Relaxed structures: Pm-3m RbGeI3(100) on P4/nmm BaHfN2(001)

2 cells of RbGeI3(100) on 4 of BaHfN2(001), with [001] along [110]; the film is strained by +0.1% and +0.1% in the plane and +0.1% along its normal. The learned potential PET-MAD placed the film on the substrate, for up to three pairs of terminations. DFT then relaxed up to 6 Å on each side of the interface, with the rest of the substrate held and the rest of the film rigid, and the same atoms of each slab alone.

The interface (24 Ba, 8 Ge, 24 Hf, 24 I, 48 N and 8 Rb atoms), relaxed in r2SCAN+rVV10:
136
Lattice="4.1228 4.1228 0 -8.2456 8.2456 0 0 0 61.44" pbc="T T F"
Ba 0.004 2.057 6.516
Ba -4.119 6.18 6.516
Ba 0.004 6.18 6.516
Ba -4.119 10.303 6.516
N -2.068 4.116 6.865
N 2.055 4.116 6.865
N -6.191 8.239 6.865
N -2.068 8.239 6.865
Hf -2.062 4.12 8.828
Hf 2.061 4.12 8.828
Hf -6.185 8.243 8.828
Hf -2.062 8.243 8.828
N 0 4.122 9.549
N 4.123 4.122 9.549
N -4.123 8.244 9.549
N 0 8.244 9.549
N -2.06 6.182 9.551
N 2.063 6.182 9.551
N -6.183 10.305 9.551
N -2.06 10.305 9.551
Hf 0.001 2.061 10.261
Hf -4.122 6.184 10.261
Hf 0.001 6.183 10.261
Hf -4.122 10.306 10.261
N 0 2.061 12.239
N -4.123 6.184 12.239
N 0 6.184 12.239
N -4.123 10.307 12.239
Ba -2.061 4.123 12.457
Ba 2.061 4.123 12.457
Ba -6.184 8.246 12.457
Ba -2.061 8.246 12.457
Ba 0 2.061 14.988
Ba -4.123 6.184 14.988
Ba 0 6.184 14.988
Ba -4.123 10.307 14.988
N -2.061 4.123 15.206
N 2.061 4.123 15.206
N -6.184 8.246 15.206
N -2.061 8.246 15.206
Hf -2.061 4.123 17.186
Hf 2.061 4.123 17.186
Hf -6.184 8.246 17.186
Hf -2.061 8.246 17.186
N 0 0 17.9
N -2.061 2.061 17.9
N 2.061 2.061 17.9
N -4.123 4.123 17.9
N 0 4.123 17.9
N -6.184 6.184 17.9
N -2.061 6.184 17.9
N -4.123 8.246 17.9
Hf 0 2.061 18.615
Hf -4.123 6.184 18.615
Hf 0 6.184 18.615
Hf -4.123 10.307 18.615
N 0 2.061 20.595
N -4.123 6.184 20.595
N 0 6.184 20.595
N -4.123 10.307 20.595
Ba -2.061 4.123 20.812
Ba 2.061 4.123 20.812
Ba -6.184 8.246 20.812
Ba -2.061 8.246 20.812
Ba 0 2.061 23.344
Ba -4.123 6.184 23.344
Ba 0 6.184 23.344
Ba -4.123 10.307 23.344
N -2.061 4.123 23.562
N 2.061 4.123 23.562
N -6.184 8.246 23.562
N -2.061 8.246 23.562
Hf -2.064 4.137 25.549
Hf 2.065 4.127 25.519
Hf -6.176 8.232 25.541
Hf -2.056 8.232 25.551
N -2.053 2.078 26.159
N 0.003 4.13 26.174
N -8.23 8.236 26.195
N -6.176 10.296 26.169
N -4.133 4.151 26.292
N -2.094 6.199 26.339
N -4.111 8.207 26.293
N -2.039 10.284 26.283
Hf 0.013 2.061 26.878
Hf -4.147 10.319 26.948
Hf -4.136 6.175 27.021
Hf 0.05 6.158 26.981
N 0.076 2.069 28.828
N 0.296 6.058 28.893
N -4.128 10.332 28.897
N -4.211 6.316 29.11
Ba -2.308 8.306 29.161
Ba 1.993 4.02 29.453
Ba -6.516 8.37 29.503
Ba -1.819 3.633 29.595
Ge -4.1 5.649 30.786
I -1.613 6.511 31.973
I -0.855 1.54 32.4
I -5.822 7.168 32.682
Rb 0.437 4.432 34.548
I -3.363 4.127 34.588
Rb -3.04 8.194 34.827
I -1.254 2.079 37.391
Ge -3.315 4.14 37.391
I -5.376 6.202 37.391
I -1.254 6.202 37.391
Ge -7.438 8.263 37.391
I -5.376 10.325 37.391
I -3.315 4.14 40.307
Rb 0.808 4.14 40.307
I -7.438 8.263 40.307
Rb -3.315 8.263 40.307
I -1.254 2.079 43.223
Ge -3.315 4.14 43.223
I -5.376 6.202 43.223
I -1.254 6.202 43.223
Ge -7.438 8.263 43.223
I -5.376 10.325 43.223
I -3.315 4.14 46.139
Rb 0.808 4.14 46.139
I -7.438 8.263 46.139
Rb -3.315 8.263 46.139
I -1.254 2.079 49.055
Ge -3.315 4.14 49.055
I -5.376 6.202 49.055
I -1.254 6.202 49.055
Ge -7.438 8.263 49.055
I -5.376 10.325 49.055
Rb -3.168 8.237 51.644
Rb 0.448 3.991 51.824
I -3.419 4.307 51.984
I -6.979 8.025 52.074
I -1.511 1.639 54.359
Ge -7.675 8.237 54.767
I -4.704 9.915 54.932

The strained slab of Pm-3m RbGeI3(100) alone (8 Ge, 24 I and 8 Rb atoms), relaxed in r2SCAN+rVV10:
40
Lattice="4.1228 4.1228 0 -8.2456 8.2456 0 0 0 38.4" pbc="T T F"
I -0.894 5.675 7.505
Ge -3.258 4.346 7.67
I -5.003 6.329 8.101
I -2.956 3.647 10.351
I -7.557 8.32 10.437
Rb -3.124 8.504 10.623
Rb 0.911 3.956 10.772
I -1.194 2.023 13.355
Ge -3.256 4.084 13.355
I -5.317 6.146 13.355
I -1.194 6.146 13.355
Ge -7.379 8.207 13.355
I -5.317 10.269 13.355
I -3.256 4.084 16.271
Rb 0.867 4.084 16.271
I -7.379 8.207 16.271
Rb -3.256 8.207 16.271
I -1.194 2.023 19.187
Ge -3.256 4.084 19.187
I -5.317 6.146 19.187
I -1.194 6.146 19.187
Ge -7.379 8.207 19.187
I -5.317 10.269 19.187
I -3.256 4.084 22.103
Rb 0.867 4.084 22.103
I -7.379 8.207 22.103
Rb -3.256 8.207 22.103
I -1.194 2.023 25.019
Ge -3.256 4.084 25.019
I -5.317 6.146 25.019
I -1.194 6.146 25.019
Ge -7.379 8.207 25.019
I -5.317 10.269 25.019
Rb -3.108 8.181 27.608
Rb 0.508 3.936 27.788
I -3.36 4.251 27.948
I -6.92 7.97 28.038
I -1.452 1.583 30.323
Ge -7.615 8.181 30.73
I -4.645 9.859 30.895
